Relaxed surfaces of WSi2 (Fddd)

Miller indices refer to the conventional cell with roughly a = 8.0 Å, b = 4.6 Å, c = 8.8 Å. A slab's termination, or an adsorbate's site, needn't be the most stable one. Unless it was free, the lattice is the bulk crystal's, which may come from another functional.

A (001) slab (16 Si and 8 W atoms), relaxed in r2SCAN:
24
Lattice="4.5494 0 0 -2.2747 3.934 0 0 0 30.4101" pbc="T T F"
Si 1.187 0.642 7.357
Si 1.087 3.292 7.357
W -1.137 1.967 7.626
Si 0.028 1.245 9.635
Si 2.247 2.689 9.635
W 2.275 0 9.67
Si 3.415 0.687 11.849
Si -1.141 3.247 11.849
W 1.137 1.967 11.858
W 0 0 14.088
Si 2.275 1.288 14.09
Si 0 2.646 14.09
Si 1.137 0.679 16.32
W -1.137 1.967 16.323
Si 1.138 3.255 16.32
W 2.275 0 18.553
Si -0.003 1.28 18.561
Si 2.278 2.654 18.561
W 1.137 1.967 20.74
Si 3.384 0.722 20.775
Si -1.109 3.212 20.775
W 0 0 22.785
Si 2.225 1.325 23.054
Si 0.05 2.609 23.054

A (101) slab (20 Si and 10 W atoms), relaxed in r2SCAN:
30
Lattice="4.5494 0 0 0 5.96 0 0 0 28.5029" pbc="T T F"
Si 3.369 0.826 7.392
Si 0.043 3.806 7.392
W 2.283 2.952 8.418
W 1.129 5.932 8.418
Si 4.54 2.058 9.144
Si 3.421 5.038 9.144
Si 2.273 0.944 10.375
Si 1.139 3.924 10.375
W 0.002 0.013 11.297
W 3.41 2.993 11.297
Si 1.123 2.15 12.261
Si 2.29 5.13 12.261
Si 3.406 1.239 13.286
Si 0.006 4.219 13.286
W 1.131 0.383 14.251
W 2.281 3.363 14.251
Si 0.006 2.507 15.217
Si 3.406 5.487 15.217
Si 2.29 1.597 16.242
Si 1.123 4.577 16.242
W 0.002 0.753 17.206
W 3.41 3.733 17.206
Si 1.139 2.802 18.128
Si 2.273 5.782 18.128
Si 3.421 1.689 19.359
Si 4.54 4.669 19.359
W 1.129 0.795 20.085
W 2.283 3.775 20.085
Si 0.043 2.92 21.11
Si 3.369 5.9 21.11

A (311) slab (20 Si and 10 W atoms), relaxed in r2SCAN:
30
Lattice="5.0219 0 0 -1.9309 7.245 0 0 0 24.1315" pbc="T T F"
Si 1.189 0.99 7.319
Si 3.132 5.708 7.281
W 2.127 3.321 7.555
Si 3.591 1.264 7.782
Si -0.406 3.78 7.819
W 0.598 6.12 7.982
Si 1.054 2.368 9.514
Si 2.087 4.802 9.62
W -1.922 7.213 9.563
Si 2.521 0.337 10.108
W 3.596 2.715 10.144
Si -0.433 5.124 10.058
Si 2.044 6.233 11.746
W 1.061 3.832 11.813
Si 0.004 1.454 11.866
Si 2.507 1.75 12.266
W -0.48 6.617 12.319
Si 3.558 4.216 12.386
W 3.937 0.489 13.987
Si -0.01 2.867 14.023
Si 1.013 5.325 14.074
Si 3.515 5.647 14.511
Si 1.457 0.836 14.617
W 2.503 3.236 14.569
W -0.018 4.329 16.15
Si 3.942 1.941 16.35
Si 0.986 6.669 16.313
W -1.547 7.128 16.576
Si 1.322 2.214 16.812
Si 2.47 4.742 16.851

A (011) slab (24 Si and 12 W atoms), relaxed in r2SCAN:
36
Lattice="5.0219 0 0 0 7.868 0 0 0 24.8798" pbc="T T F"
Si 2.63 0.748 7.196
Si 0.119 5.153 7.196
Si 0.097 2.569 7.281
Si 2.608 3.332 7.281
W 2.654 5.927 7.51
W 0.143 7.842 7.51
Si 4.025 1.281 9.314
Si 1.514 4.62 9.314
W 1.523 1.997 9.419
W 4.034 3.904 9.419
Si 4.088 6.616 9.398
Si 1.577 7.153 9.398
W 2.974 0.004 11.436
Si 0.464 0.707 11.408
Si 2.97 2.657 11.426
Si 0.459 3.244 11.426
Si 2.975 5.194 11.408
W 0.463 5.897 11.436
W 4.429 1.963 13.443
W 1.918 3.938 13.443
Si 1.917 1.26 13.471
Si 4.428 4.641 13.471
Si 1.922 6.591 13.454
Si 4.433 7.178 13.454
Si 0.804 2.682 15.482
Si 3.315 3.219 15.482
W 3.369 5.931 15.461
W 0.858 7.838 15.461
Si 3.378 0.686 15.566
Si 0.867 5.215 15.566
W 2.238 1.993 17.37
W 4.749 3.908 17.37
Si 4.795 6.503 17.598
Si 2.284 7.266 17.598
Si 4.774 1.219 17.683
Si 2.263 4.682 17.683
